Relaxed point defects in Sb2O5 (P21)

Each is one defect in a periodic cell, named by the atoms that it adds and removes. Nearby atoms may have rearranged, and its site needn't be the most stable one. Unless it was free, the lattice is the bulk crystal's, which may come from another functional.

One O vacancy (O59Sb24, charge +2), loosely relaxed in r2SCAN:
83
Lattice="7.7924 -4.7542 -0.1738 7.7924 4.7542 -0.1738 2.247 0 14.1473" pbc="T T T"
O 9.821 1.045 0.171
O 1.94 1.029 0.293
O 8.403 -1.121 0.445
O 8.388 3.619 0.465
Sb 6.858 -2.341 0.938
Sb 6.844 2.395 0.902
O 13.031 1.423 1.188
O 11.192 -1.195 1.426
O 5.239 1.408 1.379
O 3.39 -1.21 1.591
Sb 9.754 -0.006 1.807
Sb 1.959 0.002 1.944
O 7.871 1.125 2.042
O 7.867 -3.615 2.052
O 6.206 -1.268 2.51
O 6.221 3.473 2.514
Sb 12.152 -2.367 2.633
Sb 12.135 2.374 2.627
O 10.663 1.202 2.957
O 2.87 1.218 3.09
O 8.817 -0.944 3.215
O 8.838 3.838 3.211
Sb 15.035 0.062 3.494
Sb 7.236 0.069 3.66
O 13.254 0.959 3.84
O 5.453 0.952 4
O 11.769 -1.442 4.27
O 3.952 -1.458 4.431
O 8.083 -3.401 4.82
O 8.092 1.36 4.793
O 14.386 -1.029 5.094
O 6.579 -1.037 5.247
Sb 12.584 -0.133 5.416
Sb 4.773 -0.147 5.553
O 10.995 0.849 5.886
O 3.199 0.857 6.027
O 9.206 3.477 6.12
O 9.196 -1.27 6.168
Sb 7.706 -2.441 6.426
Sb 7.732 2.304 6.409
O 13.609 1.235 6.554
O 5.842 1.198 6.658
O 12.023 -1.147 7.094
O 4.206 -1.122 7.244
Sb 10.106 -0.07 7.346
Sb 2.296 -0.072 7.479
O 8.647 -3.619 7.639
O 8.651 1.129 7.637
O 6.858 -1.536 7.946
O 6.859 3.174 7.938
Sb 13.02 2.287 8.165
Sb 5.259 2.169 8.268
O 11.256 -3.44 8.503
O 11.257 1.349 8.574
O 9.787 -0.988 9.018
O 9.745 3.801 8.977
O 13.873 1.035 9.421
O 6.069 0.931 9.521
O 12.39 -1.509 9.738
O 4.563 -1.379 9.941
Sb 10.578 -2.39 10.045
Sb 10.565 2.494 10.11
O 8.936 -3.234 10.624
O 8.934 1.557 10.562
Sb 13.276 -0.114 10.788
O 15.043 -0.787 10.948
O 7.018 -1.349 11.008
Sb 5.635 0.026 11.15
O 11.622 1.135 11.294
O 3.782 1.119 11.461
O 10.079 -1.15 11.708
O 9.96 3.553 11.748
Sb 8.375 -2.095 12.076
Sb 8.091 2.477 12.053
O 6.639 1.248 12.266
O 12.675 -0.852 12.448
O 4.786 -0.935 12.589
Sb 11.04 0.108 12.989
Sb 3.177 0.018 13.13
O 9.404 -3.448 13.321
O 9.451 1.266 13.322
O 8.078 3.41 13.723
O 8.036 -1.302 13.756

One O vacancy (O59Sb24, charge +1, atomic moments summing to 0.7 μB), loosely relaxed in r2SCAN:
83
Lattice="7.7924 -4.7542 -0.1738 7.7924 4.7542 -0.1738 2.247 0 14.1473" pbc="T T T"
O 9.772 0.996 0.104
O 2.004 1.005 0.312
O 8.413 -1.153 0.469
O 8.427 3.596 0.48
Sb 6.863 -2.378 0.884
Sb 6.859 2.4 0.896
O 13.033 1.405 1.184
O 11.198 -1.195 1.428
O 5.251 1.416 1.386
O 3.413 -1.198 1.603
Sb 9.752 0.002 1.77
Sb 1.969 -0.004 1.96
O 7.875 1.128 2.038
O 7.877 -3.622 2.054
O 6.23 -1.298 2.505
O 6.232 3.476 2.516
Sb 12.156 -2.363 2.632
Sb 4.371 -2.375 2.796
O 10.67 1.215 2.913
O 2.881 1.217 3.106
O 8.847 -0.915 3.221
O 8.85 3.841 3.236
Sb 15.04 0.07 3.49
Sb 7.243 0.063 3.652
O 13.254 0.967 3.839
O 5.456 0.948 3.994
O 11.781 -1.435 4.27
O 3.966 -1.454 4.431
O 8.075 -3.379 4.809
O 8.074 1.371 4.794
O 14.386 -1.01 5.092
O 6.583 -1.029 5.249
Sb 12.58 -0.117 5.418
Sb 4.774 -0.136 5.56
O 10.983 0.856 5.877
O 3.193 0.859 6.032
O 9.204 3.495 6.142
O 9.195 -1.259 6.176
Sb 7.706 -2.43 6.425
Sb 7.725 2.321 6.414
O 13.602 1.246 6.559
O 5.825 1.224 6.658
O 12.011 -1.129 7.084
O 4.215 -1.109 7.251
Sb 10.105 -0.055 7.357
Sb 2.303 -0.052 7.507
O 8.624 -3.626 7.626
O 8.64 1.138 7.631
O 6.858 -1.528 7.941
O 6.837 3.197 7.926
Sb 13.025 2.296 8.186
Sb 5.229 2.2 8.279
O 11.23 -3.399 8.519
O 11.258 1.364 8.565
O 9.8 -0.957 9.022
O 9.749 3.784 8.978
O 6.052 0.966 9.5
O 13.87 1.057 9.458
O 12.383 -1.468 9.747
O 4.569 -1.379 9.953
Sb 10.556 -2.346 10.114
Sb 10.576 2.492 10.127
O 8.959 -3.291 10.546
O 8.931 1.571 10.557
Sb 13.286 -0.098 10.843
O 7.157 -1.127 10.899
O 15.052 -0.791 10.964
Sb 5.669 0.062 11.144
O 11.587 1.096 11.296
O 3.814 1.111 11.47
O 9.962 -1.256 11.751
O 9.995 3.535 11.768
Sb 8.095 -2.357 12.05
Sb 8.104 2.471 12.066
O 6.595 1.327 12.281
O 12.605 -0.923 12.431
O 4.839 -0.942 12.579
Sb 10.945 0.01 12.96
Sb 3.227 0.013 13.137
O 9.422 1.256 13.324
O 9.467 -3.532 13.353
O 8.111 -1.33 13.714
O 8.092 3.421 13.732

One Sb vacancy (O60Sb23, charge -5), loosely relaxed in r2SCAN:
83
Lattice="7.7924 -4.7542 -0.1738 7.7924 4.7542 -0.1738 2.247 0 14.1473" pbc="T T T"
O 9.759 1.04 0.093
O 8.38 -1.111 0.427
O 2.027 0.882 0.359
O 8.317 3.542 0.388
Sb 6.822 -2.419 0.969
Sb 6.747 2.469 0.959
O 12.903 1.499 1.158
O 5.158 1.353 1.281
O 11.083 -1.192 1.364
O 3.372 -1.098 1.715
Sb 9.671 0.016 1.751
O 7.899 -3.558 1.985
O 7.786 1.091 1.992
Sb 1.779 0.018 2.163
O 13.81 -1.296 2.26
O 6.169 -1.232 2.496
Sb 12.136 -2.323 2.56
Sb 12.074 2.401 2.696
O 10.55 1.232 2.89
O 2.845 1.308 3.13
O 8.74 3.596 3.12
O 8.794 -0.913 3.208
Sb 7.195 0.071 3.644
O 13.119 1.22 3.869
O 5.449 1.014 4.008
O 11.756 -1.362 4.202
O 3.857 -1.272 4.447
O 8.006 -3.471 4.842
O 8.105 1.283 4.833
O 14.333 -1.173 5.192
Sb 12.755 -0.067 5.234
O 6.551 -0.97 5.257
Sb 4.787 -0.074 5.579
O 11.106 0.843 5.853
O 3.223 0.925 6.113
O 9.274 -1.291 6.211
O 9.302 3.454 6.221
Sb 7.777 -2.51 6.358
Sb 7.714 2.385 6.354
O 13.647 1.204 6.587
O 5.837 1.215 6.75
O 12.077 -1.095 7.096
O 4.259 -1.085 7.286
Sb 10.19 -0.04 7.295
Sb 2.337 -0.035 7.544
O 8.691 1.141 7.542
O 8.686 -3.616 7.726
O 6.929 -1.568 7.906
O 6.969 3.143 8.037
Sb 13.092 2.256 8.142
Sb 5.28 2.296 8.328
O 11.279 1.405 8.537
O 11.281 -3.372 8.574
O 9.875 -0.919 9.008
O 9.847 3.818 9.046
O 13.855 0.967 9.384
O 6.046 0.955 9.526
O 12.441 -1.417 9.82
O 4.654 -1.422 9.954
Sb 10.629 -2.284 10.136
Sb 10.643 2.461 10.137
O 8.995 -3.231 10.545
O 9.009 1.5 10.531
O 15.017 -1.122 10.737
O 7.22 -1.123 10.941
Sb 13.494 0.009 10.996
Sb 5.683 0.016 11.148
O 11.621 1.101 11.293
O 3.823 1.098 11.491
O 9.996 -1.217 11.738
O 10.01 3.513 11.741
Sb 8.142 2.374 12.039
Sb 8.144 -2.376 12.07
O 14.439 1.216 12.173
O 6.633 1.227 12.311
O 12.593 -0.939 12.418
O 4.814 -0.984 12.549
Sb 10.97 0.036 12.954
Sb 3.224 -0.018 13.186
O 9.447 -3.528 13.278
O 9.407 1.243 13.291
O 8.015 3.39 13.643
O 8.127 -1.379 13.698

One Sb vacancy (O60Sb23, charge -4, atomic moments summing to 0.8 μB), loosely relaxed in r2SCAN:
83
Lattice="7.7924 -4.7542 -0.1738 7.7924 4.7542 -0.1738 2.247 0 14.1473" pbc="T T T"
O 9.748 1.034 0.097
O 2.038 0.941 0.269
O 8.38 -1.125 0.444
O 8.329 3.584 0.424
Sb 6.748 2.425 0.908
Sb 6.831 -2.415 0.959
O 12.924 1.495 1.182
O 5.149 1.347 1.288
O 11.122 -1.167 1.386
O 3.287 -1.134 1.741
Sb 9.684 0.022 1.757
O 7.937 -3.565 1.981
Sb 1.83 0.137 2.046
O 7.803 1.112 2.003
O 6.1 3.434 2.421
O 6.178 -1.24 2.495
Sb 12.185 -2.304 2.572
Sb 12.095 2.392 2.721
O 10.524 1.28 2.891
O 2.865 1.327 3.109
O 8.799 -0.908 3.206
O 8.811 3.686 3.173
Sb 7.202 0.078 3.658
O 13.106 1.193 3.878
O 5.449 1.013 4.005
O 11.769 -1.354 4.196
O 3.854 -1.262 4.435
O 7.983 -3.435 4.82
O 8.103 1.315 4.822
O 14.332 -1.18 5.202
O 6.547 -0.968 5.254
Sb 12.754 -0.075 5.272
Sb 4.789 -0.072 5.592
O 11.102 0.839 5.855
O 3.215 0.915 6.104
O 9.265 -1.285 6.199
O 9.283 3.461 6.213
Sb 7.779 -2.513 6.363
Sb 7.707 2.378 6.382
O 13.65 1.207 6.589
O 5.833 1.217 6.753
O 12.068 -1.104 7.102
O 4.251 -1.094 7.282
Sb 10.186 -0.051 7.298
Sb 2.333 -0.04 7.546
O 8.692 1.136 7.55
O 8.683 -3.621 7.724
O 6.922 -1.565 7.9
O 6.956 3.145 8.048
Sb 13.092 2.254 8.149
Sb 5.273 2.292 8.339
O 11.282 1.393 8.538
O 11.275 -3.377 8.574
O 9.856 -0.93 9.007
O 9.836 3.801 9.041
O 13.855 0.964 9.386
O 6.042 0.947 9.529
O 12.426 -1.421 9.826
O 4.644 -1.427 9.956
Sb 10.616 -2.288 10.131
Sb 10.638 2.447 10.128
O 9.008 1.485 10.531
O 8.995 -3.246 10.561
O 15.003 -1.128 10.732
O 7.21 -1.134 10.942
Sb 13.484 0.008 10.996
Sb 5.675 0.008 11.146
O 11.616 1.095 11.298
O 3.814 1.09 11.483
O 9.997 3.499 11.741
O 9.99 -1.229 11.75
Sb 8.125 2.363 12.018
Sb 8.132 -2.383 12.069
O 14.436 1.204 12.185
O 6.63 1.21 12.318
O 12.596 -0.948 12.425
O 4.804 -0.991 12.554
Sb 10.974 0.02 12.951
Sb 3.205 -0.023 13.144
O 9.441 -3.537 13.3
O 9.412 1.235 13.288
O 8.025 3.38 13.631
O 8.118 -1.388 13.706

One interstitial O atom (O61Sb24, charge -2), loosely relaxed in r2SCAN:
85
Lattice="7.7924 -4.7542 -0.1738 7.7924 4.7542 -0.1738 2.247 0 14.1473" pbc="T T T"
O 9.834 0.849 0.145
O 1.927 0.928 0.231
O 8.372 -1.185 0.437
O 8.312 3.534 0.428
Sb 6.771 -2.294 0.875
Sb 6.83 2.347 0.868
O 12.924 1.537 1.139
O 5.189 1.436 1.388
O 3.308 -1.074 1.59
O 11.803 -0.632 1.741
Sb 9.92 -0.234 1.775
O 10.275 -2.418 1.938
O 7.765 -3.588 1.993
O 7.839 1.073 1.976
Sb 2.121 0.382 2.102
O 6.196 -1.224 2.511
Sb 11.991 2.418 2.58
O 6.347 3.382 2.562
Sb 12.148 -2.338 2.675
O 10.455 1.323 2.848
O 8.933 4.071 3.234
O 8.876 -0.894 3.28
Sb 15.002 0.093 3.433
O 3.501 0.721 3.532
Sb 7.305 0.122 3.642
O 13.186 0.895 3.77
O 5.704 1.168 4.094
O 11.793 -1.534 4.404
O 4.073 -1.645 4.555
O 8 -3.302 4.738
O 8.202 1.388 4.818
O 14.416 -0.957 5.108
O 6.583 -0.927 5.252
Sb 12.571 -0.106 5.41
Sb 4.655 0.004 5.377
O 10.953 0.843 5.864
O 3.104 0.915 6.08
O 9.212 -1.289 6.187
O 9.214 3.451 6.21
Sb 7.66 -2.388 6.383
Sb 7.688 2.31 6.404
O 13.563 1.299 6.489
O 5.743 1.284 6.66
O 12.02 -1.07 7.124
O 4.194 -1.039 7.217
Sb 10.089 -0.051 7.363
Sb 2.288 -0.05 7.545
O 8.553 -3.656 7.554
O 8.569 1.079 7.617
O 6.838 -1.529 7.935
O 6.846 3.185 7.943
Sb 12.974 2.322 8.126
Sb 5.214 2.238 8.333
O 11.19 -3.373 8.54
O 11.177 1.408 8.509
O 9.779 -0.972 9.015
O 9.733 3.792 9.022
O 13.753 0.968 9.292
O 5.986 0.927 9.522
O 12.373 -1.435 9.774
O 4.538 -1.406 9.932
Sb 10.554 2.452 10.138
Sb 10.585 -2.307 10.158
O 8.94 -3.246 10.533
O 8.937 1.471 10.54
O 14.939 -1.145 10.69
O 7.122 -1.143 10.898
Sb 13.435 0.022 10.93
Sb 5.6 0.001 11.163
O 11.567 1.092 11.282
O 3.749 1.063 11.481
O 9.953 -1.238 11.749
O 9.891 3.509 11.729
Sb 8.066 -2.37 12.026
Sb 8.043 2.365 12.014
O 14.389 1.193 12.135
O 12.569 -0.98 12.349
O 6.572 1.19 12.336
O 4.711 -1.028 12.535
Sb 10.981 -0.008 12.947
Sb 3.109 -0.075 13.167
O 9.361 -3.511 13.319
O 9.427 1.204 13.296
O 8.034 -1.318 13.638
O 8 3.322 13.668

One interstitial O atom (O61Sb24, charge -1, atomic moments summing to 0.9 μB), loosely relaxed in r2SCAN:
85
Lattice="7.7924 -4.7542 -0.1738 7.7924 4.7542 -0.1738 2.247 0 14.1473" pbc="T T T"
O 9.756 0.957 0.129
O 1.955 0.951 0.216
O 8.323 3.588 0.448
O 8.365 -1.149 0.451
Sb 6.789 -2.324 0.864
Sb 6.826 2.381 0.862
O 12.967 1.469 1.188
O 11.614 -0.775 1.434
O 5.2 1.428 1.386
O 3.307 -1.143 1.574
Sb 9.802 -0.097 1.763
O 7.804 -3.581 2.012
O 10.233 -2.392 1.977
Sb 2.056 0.272 2.029
O 7.839 1.118 2.009
O 6.191 -1.236 2.504
O 6.262 3.436 2.528
Sb 12.122 -2.354 2.643
Sb 4.265 -2.317 2.772
O 10.571 1.268 2.893
O 8.882 3.988 3.199
O 8.852 -0.851 3.286
Sb 15.002 0.087 3.447
O 3.355 0.758 3.434
Sb 7.259 0.127 3.657
O 13.203 0.929 3.786
O 5.586 1.082 4.088
O 11.751 -1.444 4.293
O 4.057 -1.569 4.535
O 8.021 -3.325 4.753
O 8.131 1.423 4.803
O 14.388 -0.976 5.094
O 6.604 -0.953 5.271
Sb 12.567 -0.1 5.405
Sb 4.745 -0.066 5.528
O 10.954 0.846 5.864
O 3.158 0.888 6.071
O 9.219 -1.29 6.186
O 9.219 3.477 6.194
Sb 7.688 -2.413 6.404
Sb 7.707 2.329 6.424
O 13.576 1.287 6.501
O 5.784 1.275 6.697
O 12.021 -1.094 7.097
O 4.218 -1.072 7.254
Sb 10.099 -0.055 7.366
Sb 2.307 -0.045 7.549
O 8.578 -3.658 7.582
O 8.592 1.092 7.615
O 6.853 -1.539 7.939
O 6.854 3.211 7.945
Sb 13.011 2.285 8.164
Sb 5.231 2.255 8.357
O 11.208 -3.372 8.541
O 11.204 1.39 8.517
O 9.777 -0.977 9.013
O 9.746 3.779 9.01
O 13.791 0.947 9.324
O 6.007 0.935 9.527
O 12.371 -1.423 9.785
O 4.557 -1.415 9.94
Sb 10.566 2.448 10.135
Sb 10.585 -2.306 10.157
O 8.952 -3.258 10.546
O 8.952 1.469 10.546
O 14.942 -1.15 10.702
O 7.138 -1.141 10.893
Sb 13.445 0.016 10.965
Sb 5.621 0.004 11.164
O 11.576 1.094 11.284
O 3.765 1.072 11.478
O 9.91 3.506 11.731
O 9.949 -1.235 11.754
Sb 8.067 -2.369 12.025
Sb 8.052 2.364 12.018
O 14.398 1.195 12.161
O 6.584 1.19 12.348
O 12.566 -0.965 12.39
O 4.732 -1.018 12.542
Sb 10.967 0.015 12.934
Sb 3.129 -0.057 13.136
O 9.388 -3.509 13.323
O 9.407 1.216 13.306
O 8.027 -1.344 13.659
O 8.02 3.35 13.662

One interstitial Sb atom (O60Sb25, charge +5), loosely relaxed in r2SCAN:
85
Lattice="7.7924 -4.7542 -0.1738 7.7924 4.7542 -0.1738 2.247 0 14.1473" pbc="T T T"
Sb 11.955 0.021 -0.201
O 10.061 0.91 0.158
O 1.935 0.995 0.298
O 8.48 -1.078 0.484
O 8.386 3.567 0.452
Sb 6.921 -2.376 0.881
O 12.899 1.29 1.022
Sb 6.89 2.394 0.953
O 5.238 1.459 1.335
O 11.287 -1.045 1.366
O 3.422 -1.251 1.619
Sb 1.989 -0.014 1.938
Sb 9.635 -0.002 1.927
O 7.805 -3.665 2.027
O 7.863 1.054 2.072
O 6.157 -1.422 2.478
O 6.225 3.49 2.502
Sb 12.126 2.375 2.731
Sb 4.45 2.324 2.891
O 10.627 1.198 2.98
O 2.799 1.388 2.955
O 8.854 3.844 3.2
O 8.76 -1.056 3.254
Sb 15.069 0.077 3.55
Sb 7.2 -0.014 3.761
O 13.231 0.964 3.786
O 5.422 0.895 3.995
O 11.717 -1.358 4.188
O 3.884 -1.377 4.447
O 8.091 -3.352 4.82
O 8.052 1.354 4.786
O 14.341 -1.045 5.052
O 6.507 -1.095 5.256
Sb 12.578 -0.135 5.451
Sb 4.744 -0.158 5.661
O 10.989 0.841 5.894
O 3.175 0.86 6.074
O 9.139 3.54 6.121
O 9.146 -1.217 6.158
Sb 7.734 -2.459 6.483
O 13.628 1.232 6.54
Sb 7.747 2.28 6.451
O 5.839 1.199 6.696
O 12.012 -1.168 7.101
O 4.169 -1.159 7.289
Sb 10.118 -0.093 7.377
Sb 2.281 -0.083 7.536
O 8.668 -3.598 7.712
O 8.708 1.161 7.679
O 6.839 -1.496 7.923
O 6.85 3.203 7.923
Sb 13.048 2.268 8.177
Sb 5.271 2.197 8.339
O 11.288 -3.439 8.568
O 11.321 1.299 8.61
O 9.779 -1.003 9.043
O 9.741 3.754 9.018
O 13.991 1.065 9.388
O 6.119 0.983 9.587
O 12.412 -1.441 9.838
O 4.604 -1.424 9.986
Sb 10.599 -2.367 10.095
Sb 10.619 2.453 10.102
O 8.999 -3.295 10.648
O 9.1 1.368 10.615
O 15.055 -1.085 10.725
Sb 13.47 -0.035 10.805
O 7.174 -1.186 10.95
Sb 5.68 0.011 11.172
O 11.718 1.028 11.353
O 3.83 1.104 11.498
O 10.105 -1.28 11.825
O 9.947 3.467 11.788
Sb 8.125 2.346 11.955
Sb 8.195 -2.294 12.071
O 14.507 1.103 12.298
O 6.676 1.202 12.392
O 4.818 -0.98 12.605
O 12.891 -0.855 12.614
Sb 10.995 0.053 12.941
Sb 3.209 -0.004 13.088
O 9.409 -3.55 13.366
O 9.482 1.313 13.395
O 7.918 3.47 13.72
O 8.12 -1.353 13.755

One interstitial Sb atom (O60Sb25, charge +3), loosely relaxed in r2SCAN:
85
Lattice="7.7924 -4.7542 -0.1738 7.7924 4.7542 -0.1738 2.247 0 14.1473" pbc="T T T"
Sb 12.029 0.044 -0.189
O 10.008 0.896 0.159
O 1.962 1.01 0.29
O 8.469 -1.089 0.504
O 8.418 3.584 0.46
Sb 6.916 -2.326 0.895
Sb 6.9 2.381 0.922
O 12.99 1.444 1.178
O 5.259 1.441 1.377
O 11.224 -1.11 1.458
O 3.416 -1.207 1.639
Sb 1.969 0.005 1.94
Sb 9.654 0.016 1.931
O 7.848 -3.618 2.043
O 7.897 1.095 2.077
O 6.206 -1.307 2.518
O 6.226 3.503 2.48
Sb 4.363 -2.322 2.909
Sb 4.418 2.345 2.88
O 10.677 1.22 2.966
O 2.832 1.306 3.037
O 8.847 3.848 3.208
O 8.795 -0.989 3.305
Sb 15.062 0.089 3.525
Sb 7.217 0.037 3.747
O 13.256 0.992 3.824
O 5.439 0.954 4.025
O 11.756 -1.376 4.238
O 3.927 -1.377 4.493
O 8.099 -3.354 4.815
O 8.074 1.387 4.797
O 14.379 -1.017 5.068
O 6.55 -1.033 5.276
Sb 12.599 -0.112 5.443
Sb 4.773 -0.109 5.658
O 11.002 0.858 5.887
O 3.191 0.888 6.077
O 9.195 3.537 6.143
O 9.199 -1.229 6.167
Sb 7.761 2.318 6.444
Sb 7.75 -2.437 6.46
O 13.637 1.273 6.519
O 5.851 1.247 6.701
O 12.04 -1.126 7.107
O 4.206 -1.108 7.291
Sb 10.134 -0.065 7.374
Sb 2.308 -0.053 7.545
O 8.659 -3.601 7.687
O 8.689 1.153 7.656
O 6.865 -1.483 7.913
O 6.877 3.232 7.926
Sb 13.067 2.29 8.16
Sb 5.289 2.236 8.346
O 11.291 -3.401 8.552
O 11.314 1.346 8.563
O 9.808 -0.987 9.028
O 9.785 3.77 9.016
O 13.973 1.015 9.3
O 6.109 0.979 9.554
O 12.426 -1.419 9.811
O 4.638 -1.415 9.969
Sb 10.618 -2.345 10.103
Sb 10.649 2.456 10.109
O 9.017 -3.292 10.602
O 9.099 1.392 10.563
O 15.049 -1.107 10.728
Sb 13.489 -0.009 10.799
O 7.217 -1.138 10.902
Sb 5.699 0.014 11.156
O 11.704 1.048 11.292
O 3.846 1.102 11.479
O 10.088 -1.282 11.791
O 9.991 3.475 11.764
Sb 8.151 2.325 11.949
Sb 8.193 -2.297 12.027
O 14.487 1.174 12.162
O 6.67 1.204 12.359
O 12.836 -0.834 12.532
O 4.83 -0.972 12.589
Sb 11.022 0.032 12.922
Sb 3.223 0.007 13.092
O 9.413 -3.544 13.365
O 9.514 1.275 13.365
O 8.124 -1.351 13.71
O 8.044 3.348 13.666

One interstitial Sb atom (O60Sb25, charge +4, atomic moments summing to 0.9 μB), loosely relaxed in r2SCAN:
85
Lattice="7.7924 -4.7542 -0.1738 7.7924 4.7542 -0.1738 2.247 0 14.1473" pbc="T T T"
Sb 11.987 0.046 -0.199
O 10.073 0.915 0.163
O 1.957 1.015 0.292
O 8.49 -1.072 0.497
O 8.411 3.587 0.452
Sb 6.934 -2.351 0.882
Sb 6.898 2.407 0.939
O 12.938 1.35 1.062
O 11.287 -1.049 1.398
O 5.254 1.46 1.35
O 3.424 -1.228 1.624
Sb 1.985 0.003 1.934
Sb 9.656 0.014 1.931
O 7.831 -3.645 2.033
O 7.883 1.081 2.072
O 6.183 -1.376 2.488
O 6.232 3.506 2.495
Sb 4.353 -2.353 2.899
Sb 4.443 2.342 2.882
O 10.66 1.21 2.987
O 2.811 1.374 2.98
O 8.861 3.848 3.201
O 8.78 -1.022 3.273
Sb 15.079 0.088 3.541
Sb 7.21 0.012 3.749
O 13.254 0.98 3.794
O 5.431 0.923 4.002
O 11.739 -1.353 4.202
O 3.913 -1.373 4.46
O 8.107 -3.347 4.819
O 8.063 1.374 4.786
O 14.364 -1.028 5.058
O 6.534 -1.064 5.262
Sb 12.593 -0.114 5.443
Sb 4.764 -0.132 5.655
O 11.001 0.858 5.887
O 3.187 0.876 6.067
O 9.173 3.54 6.129
O 9.184 -1.217 6.161
Sb 7.757 2.302 6.444
Sb 7.75 -2.438 6.47
O 13.64 1.258 6.526
O 5.848 1.227 6.693
O 12.034 -1.14 7.099
O 4.194 -1.13 7.287
Sb 10.135 -0.07 7.374
Sb 2.301 -0.063 7.535
O 8.67 -3.595 7.696
O 8.704 1.162 7.665
O 6.862 -1.48 7.915
O 6.872 3.223 7.922
Sb 13.068 2.288 8.166
Sb 5.288 2.223 8.338
O 11.298 -3.416 8.552
O 11.328 1.328 8.587
O 9.803 -0.986 9.034
O 9.773 3.772 9.015
O 13.999 1.057 9.347
O 6.126 0.99 9.568
O 12.429 -1.428 9.825
O 4.632 -1.411 9.975
Sb 10.614 -2.354 10.092
Sb 10.643 2.464 10.105
O 9.012 -3.288 10.625
O 9.109 1.392 10.595
O 15.074 -1.074 10.721
Sb 13.494 -0.012 10.799
O 7.203 -1.157 10.929
Sb 5.701 0.023 11.162
O 11.728 1.05 11.319
O 3.849 1.111 11.483
O 10.111 -1.278 11.801
O 9.978 3.484 11.778
Sb 8.144 2.356 11.956
Sb 8.211 -2.283 12.052
O 14.519 1.14 12.252
O 6.679 1.222 12.372
O 4.837 -0.966 12.596
O 12.893 -0.822 12.591
Sb 11.011 0.062 12.929
Sb 3.23 0.012 13.086
O 9.426 -3.537 13.361
O 9.489 1.329 13.38
O 8.14 -1.339 13.736
O 7.957 3.454 13.709

O in place of one Sb atom (O61Sb23, charge +1, atomic moments summing to 1.7 μB), loosely relaxed in r2SCAN:
84
Lattice="7.7924 -4.7542 -0.1738 7.7924 4.7542 -0.1738 2.247 0 14.1473" pbc="T T T"
O 9.587 1.033 0.033
O 1.978 0.98 0.304
O 8.401 3.593 0.492
O 8.471 -1.292 0.692
Sb 6.883 -2.358 0.907
Sb 6.852 2.423 0.951
O 13.019 1.435 1.168
O 11.218 -1.161 1.434
O 5.244 1.42 1.395
O 3.411 -1.167 1.614
Sb 9.642 -0.142 1.786
Sb 1.923 -0.011 1.955
O 7.827 -3.683 2.054
O 7.85 1.087 2.059
O 6.206 3.477 2.529
Sb 12.128 -2.376 2.645
O 6.203 -1.312 2.553
Sb 12.132 2.377 2.629
O 10.578 1.238 2.739
O 2.814 1.251 3.079
O 8.832 3.831 3.253
O 8.84 -0.895 3.381
Sb 15.024 0.069 3.509
Sb 7.2 0.062 3.692
O 13.197 0.94 3.794
O 5.402 0.955 3.999
O 11.763 -1.445 4.277
O 3.954 -1.457 4.445
O 8.03 -3.328 4.776
O 8.002 1.435 4.777
O 14.366 -0.981 5.104
O 6.558 -0.979 5.29
Sb 12.554 -0.108 5.418
Sb 4.734 -0.102 5.59
O 10.931 0.84 5.817
O 3.12 0.841 6.036
O 9.227 -1.297 6.189
O 9.195 3.467 6.214
Sb 7.701 -2.419 6.424
Sb 7.678 2.32 6.438
O 13.574 1.311 6.468
O 5.758 1.297 6.688
O 12.011 -1.073 7.106
O 4.203 -1.084 7.258
Sb 10.105 -0.036 7.361
O 8.571 -3.673 7.607
Sb 2.304 -0.058 7.572
O 8.567 1.074 7.599
O 6.855 -1.499 7.913
O 6.845 3.234 7.94
Sb 13.028 2.3 8.143
Sb 5.229 2.286 8.38
O 11.221 -3.36 8.532
O 11.219 1.415 8.463
O 9.766 -0.966 8.991
O 9.797 3.766 9.043
O 13.869 0.96 9.215
O 6.06 0.97 9.515
O 12.378 -1.409 9.824
O 4.626 -1.376 9.927
Sb 10.567 -2.294 10.149
Sb 10.65 2.421 10.154
O 8.96 -3.339 10.506
O 14.945 -0.962 10.641
O 8.987 1.501 10.566
O 7.21 -1.109 10.924
Sb 13.391 0.19 10.898
Sb 5.666 0.032 11.144
O 11.705 1.117 11.153
O 3.823 1.082 11.461
O 9.97 -1.321 11.727
O 9.995 3.483 11.777
Sb 8.027 2.522 11.881
Sb 8.238 -2.324 12.023
O 14.418 1.354 12.104
O 6.624 1.288 12.288
O 12.941 -0.971 12.475
O 4.828 -0.958 12.587
Sb 3.214 0.016 13.1
O 9.432 -3.55 13.35
O 10.86 0.528 13.355
O 9.626 1.14 13.502
O 8.125 3.271 13.643
O 8.118 -1.353 13.722
